Relaxed structures from a DFT study of Cl substituting for Si at the coincidence interface of C54 TiSi2(001) with two sheets of graphene

They can include metastable forms and reference structures, such as a clean host or a free molecule. Learned potentials proposed many of the starting structures, and made any amorphous part.

A slab (C48ClSi41Ti21), relaxed in r2SCAN+rVV10 with the first 33 atoms held:
111
Lattice="7.103 4.1253 0 -7.1453 4.1253 0 0 0 32.85" pbc="T T F"
C 0.373 1.12 9.804
C -0.817 1.809 9.791
C 1.558 1.809 9.846
C -0.826 3.184 9.804
C 1.55 3.184 9.85
C 3.924 3.184 9.816
C -2.015 3.872 9.819
C 0.36 3.873 9.82
C 2.735 3.872 9.849
C 5.109 3.873 9.774
C -2.023 5.246 9.799
C 0.351 5.247 9.805
C 5.1 5.247 9.793
C -3.213 5.934 9.832
C -0.837 5.934 9.768
C -0.845 7.309 9.757
C 0.34 7.997 9.791
C -3.199 3.184 9.867
C -4.39 3.873 9.879
C -4.398 5.246 9.863
C 2.726 5.246 9.866
C 1.536 5.935 9.852
C 3.912 5.934 9.851
C 1.527 7.309 9.851
Ti 0.351 2.51 13.166
Si -1.908 3.836 13.214
Si 2.838 3.839 13.213
Si -4.543 5.298 13.215
Si 0.211 5.307 13.21
Si 4.976 5.291 13.208
Ti -2.051 6.631 13.166
Ti 2.7 6.632 13.16
Si 0.426 7.975 13.204
C 0.326 1.08 6.488
C -2.057 2.454 6.493
C 0.318 2.454 6.492
C 2.693 2.454 6.506
C -3.246 3.143 6.508
C -0.872 3.143 6.487
C 1.503 3.143 6.503
C 3.878 3.143 6.494
C -5.63 4.517 6.502
C -3.255 4.517 6.505
C -0.88 4.517 6.484
C 1.495 4.517 6.502
C 3.869 4.517 6.496
C 6.244 4.517 6.476
C -4.444 5.206 6.51
C -2.07 5.206 6.488
C 0.305 5.206 6.488
C 2.68 5.205 6.508
C 5.054 5.206 6.485
C -2.078 6.58 6.481
C 0.297 6.58 6.484
C 2.671 6.579 6.512
C -0.893 7.268 6.473
C 1.482 7.268 6.502
Si 1.553 1.842 15.322
Si -0.86 3.17 15.322
Si 3.891 3.174 15.322
Ti -3.226 4.568 15.276
Ti 1.522 4.57 15.277
Ti 6.274 4.568 15.285
Si -0.842 5.967 15.322
Si 3.909 5.962 15.315
Si 1.49 7.298 15.315
Si -0.797 1.823 17.448
Si -3.254 3.183 17.44
Ti -5.6 4.569 17.439
Ti -0.85 4.568 17.441
Ti 3.898 4.569 17.442
Si -3.201 5.951 17.443
Si 1.551 5.954 17.449
Si 1.492 3.191 17.451
Si -0.898 7.309 17.451
Si 0.324 1.107 19.566
Ti -2.025 2.504 19.557
Ti 2.72 2.506 19.562
Si -4.379 3.89 19.556
Si 0.367 3.904 19.577
Si 5.121 3.899 19.564
Si -2.072 5.245 19.555
Si 2.671 5.231 19.563
Ti 0.323 6.631 19.578
Ti 0.351 2.493 21.684
Si -2.016 3.918 21.665
Si 2.767 3.914 21.712
Si -4.449 5.211 21.672
Si 0.295 5.243 21.731
Si 5.04 5.218 21.694
Ti -2.058 6.628 21.684
Ti 2.683 6.626 21.674
Si 0.327 8.028 21.732
Si 1.659 1.851 23.843
Si -3.107 2.029 23.772
Si -5.548 3.24 23.801
Si -0.872 3.201 23.766
Ti -0.865 0.522 23.907
Si 3.862 3.097 23.881
Ti 1.537 4.537 23.859
Ti -3.201 4.623 23.857
Si -0.892 6 23.871
Si 3.676 4.756 25.612
Si 0.86 6.108 25.703
Si 0.651 2.73 25.754
Ti -1.115 4.453 25.926
Si -3.491 3.235 26.113
Ti -5.796 4.459 26.079
Ti -1.555 7.212 26.179
Si -3.533 5.62 26.345
Cl 6.771 4.272 27.894

A slab (C48Si42Ti21), relaxed in r2SCAN+rVV10 with the first 33 atoms held:
111
Lattice="7.103 4.1253 0 -7.1453 4.1253 0 0 0 32.85" pbc="T T F"
C 0.373 1.12 9.804
C -0.817 1.809 9.791
C 1.558 1.809 9.846
C -0.826 3.184 9.804
C 1.55 3.184 9.85
C 3.924 3.184 9.816
C -2.015 3.872 9.819
C 0.36 3.873 9.82
C 2.735 3.872 9.849
C 5.109 3.873 9.774
C -2.023 5.246 9.799
C 0.351 5.247 9.805
C 5.1 5.247 9.793
C -3.213 5.934 9.832
C -0.837 5.934 9.768
C -0.845 7.309 9.757
C 0.34 7.997 9.791
C -3.199 3.184 9.867
C -4.39 3.873 9.879
C -4.398 5.246 9.863
C 2.726 5.246 9.866
C 1.536 5.935 9.852
C 3.912 5.934 9.851
C 1.527 7.309 9.851
Ti 0.351 2.51 13.166
Si -1.908 3.836 13.214
Si 2.838 3.839 13.213
Si -4.543 5.298 13.215
Si 0.211 5.307 13.21
Si 4.976 5.291 13.208
Ti -2.051 6.631 13.166
Ti 2.7 6.632 13.16
Si 0.426 7.975 13.204
C 0.308 1.097 6.486
C -2.075 2.471 6.492
C 0.299 2.471 6.49
C 2.674 2.471 6.504
C -3.265 3.16 6.507
C -0.89 3.16 6.486
C 1.484 3.16 6.501
C 3.859 3.16 6.493
C -5.648 4.534 6.5
C -3.273 4.534 6.504
C -0.899 4.534 6.482
C 1.476 4.534 6.5
C 3.851 4.534 6.495
C 6.226 4.534 6.474
C -4.463 5.223 6.508
C -2.088 5.223 6.486
C 0.286 5.223 6.485
C 2.661 5.223 6.506
C 5.036 5.223 6.484
C -2.097 6.597 6.479
C 0.278 6.597 6.481
C 2.653 6.597 6.51
C -0.911 7.285 6.471
C 1.463 7.285 6.5
Si 1.554 1.843 15.322
Si -0.86 3.17 15.323
Si 3.893 3.175 15.321
Ti -3.225 4.569 15.276
Ti 1.524 4.572 15.281
Ti 6.274 4.57 15.286
Si -0.843 5.967 15.321
Si 3.912 5.966 15.316
Si 1.492 7.3 15.315
Si -3.253 3.184 17.443
Ti -5.602 4.571 17.44
Ti -0.848 4.569 17.437
Ti 3.9 4.571 17.439
Si -3.198 5.954 17.445
Si -0.796 1.829 17.452
Si 1.496 3.188 17.451
Si 1.55 5.956 17.451
Si -0.893 7.309 17.45
Si 0.33 1.111 19.57
Ti -2.026 2.507 19.57
Ti 2.725 2.516 19.571
Si -4.377 3.908 19.553
Si 0.371 3.905 19.565
Si 5.122 3.898 19.554
Si -2.07 5.236 19.55
Si 2.68 5.243 19.555
Ti 0.326 6.633 19.586
Ti 0.355 2.509 21.676
Si -1.999 3.926 21.69
Si 2.734 3.93 21.728
Si -4.427 5.233 21.686
Si 0.302 5.224 21.735
Si 5.079 5.198 21.698
Ti -2.053 6.629 21.657
Ti 2.688 6.638 21.651
Si 0.32 8.035 21.739
Si -3.135 1.935 23.686
Si 1.568 1.838 23.777
Si -0.904 3.13 23.802
Si 3.816 3.094 23.798
Si -5.528 3.264 23.766
Si -0.912 5.927 23.831
Ti -3.197 4.567 23.904
Ti 1.501 4.579 23.939
Ti 6.265 4.535 23.987
Si 3.649 4.798 25.609
Si 0.092 2.251 25.786
Si 0.516 6.557 25.751
Ti -5.233 4.66 25.914
Si -3.059 2.983 25.994
Ti -0.885 4.476 25.98
Ti -2.204 6.83 26.031
Si 6.69 4.274 26.88
Si -3.093 4.862 27.252

A slab (C48ClSi41Ti21), relaxed in r2SCAN+rVV10 with the first 33 atoms held:
111
Lattice="7.103 4.1253 0 -7.1453 4.1253 0 0 0 32.85" pbc="T T F"
C 0.373 1.12 9.804
C -0.817 1.809 9.791
C 1.558 1.809 9.846
C -0.826 3.184 9.804
C 1.55 3.184 9.85
C 3.924 3.184 9.816
C -2.015 3.872 9.819
C 0.36 3.873 9.82
C 2.735 3.872 9.849
C 5.109 3.873 9.774
C -2.023 5.246 9.799
C 0.351 5.247 9.805
C 5.1 5.247 9.793
C -3.213 5.934 9.832
C -0.837 5.934 9.768
C -0.845 7.309 9.757
C 0.34 7.997 9.791
C -3.199 3.184 9.867
C -4.39 3.873 9.879
C -4.398 5.246 9.863
C 2.726 5.246 9.866
C 1.536 5.935 9.852
C 3.912 5.934 9.851
C 1.527 7.309 9.851
Ti 0.351 2.51 13.166
Si -1.908 3.836 13.214
Si 2.838 3.839 13.213
Si -4.543 5.298 13.215
Si 0.211 5.307 13.21
Si 4.976 5.291 13.208
Ti -2.051 6.631 13.166
Ti 2.7 6.632 13.16
Si 0.426 7.975 13.204
C -0.722 1.751 6.482
C 1.653 1.751 6.503
C -1.911 2.44 6.489
C 0.464 2.44 6.493
C 2.838 2.44 6.502
C -4.294 3.814 6.51
C -1.92 3.814 6.49
C 0.455 3.814 6.492
C 2.83 3.814 6.501
C 5.205 3.814 6.475
C -5.484 4.503 6.503
C -3.109 4.503 6.501
C -0.734 4.503 6.483
C 1.64 4.503 6.501
C 4.015 4.503 6.49
C 6.39 4.502 6.475
C -3.117 5.877 6.494
C -0.743 5.877 6.476
C 1.632 5.877 6.502
C 4.007 5.877 6.498
C -1.932 6.565 6.477
C 0.442 6.565 6.486
C 2.817 6.565 6.509
C 0.434 7.939 6.485
Si 1.554 1.842 15.325
Si -0.859 3.17 15.324
Si 3.888 3.17 15.321
Ti -3.226 4.569 15.277
Ti 1.524 4.57 15.277
Ti 6.273 4.569 15.287
Si -0.841 5.967 15.322
Si 3.908 5.965 15.315
Si 1.491 7.302 15.315
Si -3.256 3.185 17.445
Si 1.494 3.187 17.449
Ti -5.603 4.568 17.444
Ti -0.849 4.569 17.444
Ti 3.898 4.569 17.437
Si -3.197 5.953 17.446
Si 1.552 5.955 17.444
Si -0.8 1.826 17.452
Si -0.902 7.31 17.451
Si 0.324 1.113 19.576
Ti -2.026 2.507 19.567
Ti 2.721 2.51 19.569
Si -4.376 3.907 19.564
Si 0.367 3.9 19.573
Si 5.122 3.913 19.56
Si -2.074 5.233 19.564
Si 2.676 5.234 19.555
Ti 0.329 6.633 19.572
Ti 0.325 2.505 21.693
Si -2.005 3.903 21.693
Si 2.731 3.926 21.697
Si -4.443 5.241 21.707
Si 0.319 5.237 21.721
Si 5.037 5.234 21.723
Ti -2.043 6.643 21.661
Ti 2.693 6.622 21.669
Si 0.339 8.019 21.718
Si -0.936 5.888 23.747
Si 1.522 1.893 23.82
Si -3.144 1.998 23.789
Si 3.855 3.052 23.754
Si -5.428 3.348 23.803
Si -0.903 3.123 23.872
Ti 6.299 4.546 23.895
Ti -3.197 4.616 23.873
Ti 1.548 4.627 23.906
Si 0.468 6.52 25.511
Si 3.85 4.547 25.558
Si 1.424 3.103 25.925
Ti -1.009 4.546 25.915
Ti -5.62 4.717 26.007
Si -3.217 6.041 26.048
Si -0.805 1.996 26.07
Ti 5.938 3.704 26.774
Cl -6.517 4.151 28.329

A slab (C48Si42Ti21), relaxed in r2SCAN+rVV10 with the first 33 atoms held:
111
Lattice="7.103 4.1253 0 -7.1453 4.1253 0 0 0 32.85" pbc="T T F"
C 0.373 1.12 9.804
C -0.817 1.809 9.791
C 1.558 1.809 9.846
C -0.826 3.184 9.804
C 1.55 3.184 9.85
C 3.924 3.184 9.816
C -2.015 3.872 9.819
C 0.36 3.873 9.82
C 2.735 3.872 9.849
C 5.109 3.873 9.774
C -2.023 5.246 9.799
C 0.351 5.247 9.805
C 5.1 5.247 9.793
C -3.213 5.934 9.832
C -0.837 5.934 9.768
C -0.845 7.309 9.757
C 0.34 7.997 9.791
C -3.199 3.184 9.867
C -4.39 3.873 9.879
C -4.398 5.246 9.863
C 2.726 5.246 9.866
C 1.536 5.935 9.852
C 3.912 5.934 9.851
C 1.527 7.309 9.851
Ti 0.351 2.51 13.166
Si -1.908 3.836 13.214
Si 2.838 3.839 13.213
Si -4.543 5.298 13.215
Si 0.211 5.307 13.21
Si 4.976 5.291 13.208
Ti -2.051 6.631 13.166
Ti 2.7 6.632 13.16
Si 0.426 7.975 13.204
C -0.825 1.778 6.485
C 1.55 1.778 6.504
C -2.015 2.466 6.494
C 0.36 2.466 6.493
C 2.735 2.466 6.506
C -4.398 3.84 6.513
C -2.023 3.84 6.495
C 0.351 3.84 6.493
C 2.726 3.84 6.505
C 5.101 3.84 6.48
C -5.588 4.529 6.503
C -3.213 4.529 6.506
C -0.838 4.529 6.485
C 1.537 4.529 6.503
C 3.911 4.529 6.497
C 6.286 4.529 6.477
C -3.221 5.903 6.499
C -0.846 5.903 6.478
C 1.528 5.903 6.503
C 3.903 5.903 6.504
C -2.036 6.591 6.481
C 0.339 6.591 6.485
C 2.713 6.591 6.513
C 0.33 7.965 6.485
Si 1.556 1.846 15.323
Si -0.858 3.173 15.323
Si 3.891 3.174 15.323
Ti -3.224 4.572 15.273
Ti 1.525 4.573 15.278
Ti 6.275 4.569 15.286
Si -0.84 5.968 15.324
Si 3.91 5.966 15.315
Si 1.491 7.301 15.316
Si -0.797 1.825 17.447
Si -3.256 3.188 17.436
Ti -5.599 4.574 17.44
Ti -0.848 4.569 17.448
Ti 3.901 4.571 17.441
Si -3.195 5.953 17.446
Si 1.555 5.958 17.45
Si 1.495 3.192 17.454
Si -0.895 7.311 17.453
Si 0.33 1.122 19.568
Ti -2.027 2.515 19.553
Ti 2.728 2.514 19.57
Si -4.375 3.906 19.552
Si 0.373 3.905 19.586
Si 5.126 3.904 19.561
Si -2.073 5.238 19.569
Si 2.676 5.231 19.562
Ti 0.328 6.628 19.582
Ti 0.347 2.502 21.707
Si -1.986 3.91 21.694
Si 2.766 3.921 21.735
Si -4.434 5.222 21.683
Si 0.299 5.238 21.749
Si 5.031 5.233 21.673
Ti -2.038 6.635 21.684
Ti 2.688 6.633 21.655
Si 0.341 8.027 21.698
Si -3.146 1.997 23.734
Si 1.64 1.88 23.813
Si -5.527 3.263 23.784
Ti 6.262 4.596 23.822
Si -0.856 3.132 23.86
Si 3.937 3.101 23.886
Ti -3.188 4.614 23.867
Ti 1.536 4.584 23.917
Si -0.88 5.999 23.898
Si 3.602 4.751 25.64
Si 0.808 6.305 25.771
Si 1.266 3 25.901
Ti -0.96 4.435 25.972
Ti -5.648 4.61 25.966
Si -0.89 1.769 26.126
Si -3.372 3.25 26.078
Ti 5.652 3.292 26.136
Si -3.327 5.641 26.358
